Relaxed surfaces of NdAg2Zn3 (P6/mmm)

Miller indices refer to the conventional cell with roughly a = 5.4 Å, c = 4.5 Å. A slab's termination, or an adsorbate's site, needn't be the most stable one. Unless it was free, the lattice is the bulk crystal's, which may come from another functional.

A (0001) slab with H added as an adsorbate (4 Ag, 1 H, 2 Nd and 6 Zn atoms), relaxed in RPBE with the first 6 atoms held:
13
Lattice="5.4973 0 0 -2.7486 4.7608 0 0 0 22.3666" pbc="T T F"
Zn 2.749 0 6.476
Zn -1.374 2.38 6.476
Zn 1.374 2.38 6.476
Nd 0 0 8.792
Ag 2.749 1.587 8.792
Ag 0 3.174 8.792
Zn -1.37 2.373 11.009
Zn 1.407 2.349 11.126
Zn 0.011 4.717 11.126
Nd -2.744 4.753 12.854
Ag 2.778 1.509 13.491
Ag 0.053 3.109 13.491
H -0.985 1.706 14.325

A (0001) slab with H added as an adsorbate (4 Ag, 1 H, 2 Nd and 6 Zn atoms), relaxed in RPBE with the first 6 atoms held:
13
Lattice="5.4973 0 0 -2.7486 4.7608 0 0 0 22.3666" pbc="T T F"
Zn 2.749 0 6.476
Zn -1.374 2.38 6.476
Zn 1.374 2.38 6.476
Nd 0 0 8.792
Ag 2.749 1.587 8.792
Ag 0 3.174 8.792
Zn -1.374 2.38 10.995
Zn 2.749 0 11.122
Zn 1.374 2.38 11.122
Nd 0 0 12.851
Ag 2.729 1.576 13.458
Ag 0.019 3.185 13.458
H -1.374 2.38 14.432

A (0001) slab with H added as an adsorbate (4 Ag, 1 H, 2 Nd and 6 Zn atoms), relaxed in RPBE with the first 6 atoms held:
13
Lattice="5.4973 0 0 -2.7486 4.7608 0 0 0 22.3666" pbc="T T F"
Zn 2.749 0 6.476
Zn -1.374 2.38 6.476
Zn 1.374 2.38 6.476
Nd 0 0 8.792
Ag 2.749 1.587 8.792
Ag 0 3.174 8.792
Zn -1.358 2.39 11.079
Zn 1.358 2.39 11.079
Zn 0 4.742 11.079
Nd 0 0 12.873
Ag 2.749 1.587 13.393
Ag 0 3.174 13.446
H 0 3.174 15.12

A (0001) slab with OH added as an adsorbate (4 Ag, 1 H, 2 Nd, 1 O and 6 Zn atoms), relaxed in RPBE with the first 6 atoms held:
14
Lattice="5.4973 0 0 -2.7486 4.7608 0 0 0 22.3666" pbc="T T F"
Zn 2.749 0 6.476
Zn -1.374 2.38 6.476
Zn 1.374 2.38 6.476
Nd 0 0 8.792
Ag 2.749 1.587 8.792
Ag 0 3.174 8.792
Zn -1.374 2.379 11.08
Zn 1.374 2.379 11.08
Zn 0.001 4.76 11.08
Ag 2.749 1.586 13.327
Ag 0 3.173 13.327
Nd -0.001 0.002 13.746
O -0.004 0.008 15.844
H -0.02 0.035 16.808

A (0001) slab (4 Ag, 2 Nd and 6 Zn atoms), relaxed in RPBE with the first 6 atoms held:
12
Lattice="5.4973 0 0 -2.7486 4.7608 0 0 0 22.3666" pbc="T T F"
Zn 2.749 0 6.476
Zn -1.374 2.38 6.476
Zn 1.374 2.38 6.476
Nd 0 0 8.792
Ag 2.749 1.587 8.792
Ag 0 3.174 8.792
Zn 2.746 0 11.07
Zn 1.373 2.38 11.07
Zn 4.121 2.381 11.07
Nd 5.495 0 12.783
Ag 2.746 1.587 13.465
Ag -0.003 3.174 13.465
